Relaxed surfaces of LaS2Cu (P3m1)

Miller indices refer to the conventional cell with roughly a = 4.1 Å, c = 6.2 Å. A slab's termination, or an adsorbate's site, needn't be the most stable one. Unless it was free, the lattice is the bulk crystal's, which may come from another functional.

A (0001) slab (6 Cu, 6 La and 12 S atoms), relaxed in r2SCAN with the first 12 atoms held:
24
Lattice="4.1039 0 0 0 7.1082 0 0 0 34.3636" pbc="T T F"
S 0 2.369 13.384
S 2.052 5.924 13.384
Cu 2.052 1.185 14.061
Cu 0 4.739 14.061
S 2.052 1.185 16.345
S 0 4.739 16.345
La 0 0 17.854
La 2.052 3.554 17.854
S 0 2.369 19.625
S 2.052 5.924 19.625
Cu 2.052 1.185 20.302
Cu 0 4.739 20.302
Cu 2.052 5.96 9.655
S 0 4.877 9.927
S 2.052 1.097 10.08
La 2.052 3.52 11.587
La 0 0.028 11.734
S 0 4.915 22.53
S 2.052 1.042 22.585
La 2.052 3.532 23.895
La 0 0.044 24.293
S 0 2.499 25.643
S 2.052 5.726 25.895
Cu 0 4.675 26.144

A (11-20) slab (7 Cu, 7 La and 14 S atoms), relaxed in r2SCAN with the first 12 atoms held:
28
Lattice="6.2412 0 0 0 7.1082 0 0 0 27.9518" pbc="T T F"
La 6.232 0 11.924
Cu 2.439 2.369 11.924
S 4.722 2.369 11.924
S 1.761 4.739 11.924
S 1.761 1.185 13.976
La 6.232 3.554 13.976
Cu 2.439 5.924 13.976
S 4.722 5.924 13.976
La 6.232 0 16.028
Cu 2.439 2.369 16.028
S 4.722 2.369 16.028
S 1.761 4.739 16.028
S 4.805 2.107 7.641
La 0.348 0.039 7.868
S 1.82 4.72 7.966
Cu 2.837 2.765 8.497
La 6.111 3.54 9.703
S 4.841 6.07 9.67
S 1.741 1.304 9.926
Cu 2.69 5.365 9.951
S 1.741 1.304 18.026
Cu 2.69 5.365 18.001
La 6.111 3.54 18.249
S 4.841 6.07 18.282
Cu 2.837 2.765 19.455
S 1.82 4.72 19.985
La 0.348 0.039 20.084
S 4.805 2.107 20.31

A (0001) slab (3 Cu, 3 La and 6 S atoms), relaxed in r2SCAN with the first 4 atoms held:
12
Lattice="4.1039 0 0 -2.052 3.5541 0 0 0 32.0801" pbc="T T F"
S 2.052 1.185 14.061
La 0 0 15.571
S 0 2.369 17.341
Cu 2.052 1.185 18.019
S 2.052 1.185 7.803
La 0 0 9.159
S 0 2.369 11.13
Cu 2.052 1.185 11.72
S 2.052 1.185 20.315
La 0 0 21.775
S 0 2.369 23.769
Cu 2.052 1.185 23.936

A (01-11) slab (5 Cu, 5 La and 10 S atoms), relaxed in r2SCAN with the first 6 atoms held:
20
Lattice="4.1039 0 0 -2.052 7.1822 0 0 0 29.1238" pbc="T T F"
Cu 2.052 5.05 12.038
S 2.052 1.611 13.997
La 0 3.509 14.279
S 2.052 5.634 14.433
Cu 0 6.809 15.127
S 0 3.37 17.085
S 0 4.849 7.529
Cu 0 2.658 7.999
S 2.052 1.6 8.122
La 2.052 6.568 8.121
S 2.052 7.056 10.914
La 2.052 1.828 11.015
S 0 3.922 11.502
La 2.052 5.256 17.296
S 2.052 0.193 17.531
Cu 0 1.362 18.143
S 2.052 5.204 20.29
La 0 7.115 20.329
Cu 2.052 2.981 20.368
S 0 1.944 20.459

A (01-12) slab (7 Cu, 7 La and 14 S atoms), relaxed in r2SCAN with the first 12 atoms held:
28
Lattice="4.1039 0 0 0 9.4594 0 0 0 30.6113" pbc="T T F"
S 2.052 7.394 12.51
Cu 0 8.731 12.782
La 0 5.335 13.059
S 2.052 3.449 13.411
S 0 0.605 14.855
Cu 2.052 1.942 15.127
La 2.052 8.006 15.404
S 0 6.12 15.756
S 2.052 3.276 17.2
Cu 0 4.613 17.472
La 0 1.217 17.749
S 2.052 8.79 18.101
S 2.052 1.763 7.891
S 2.052 7.177 8.144
Cu 0 2.76 8.331
La 0 8.984 8.28
Cu 2.052 5.391 9.498
S 0 4.423 9.988
La 2.052 2.393 10.778
S 0 0.484 10.888
S 0 5.895 19.556
Cu 2.052 7.227 19.768
La 2.052 3.87 20.171
S 0 1.989 20.462
Cu 0 9.414 21.337
S 2.052 8.5 21.756
La 0 6.562 22.377
S 2.052 4.769 22.833
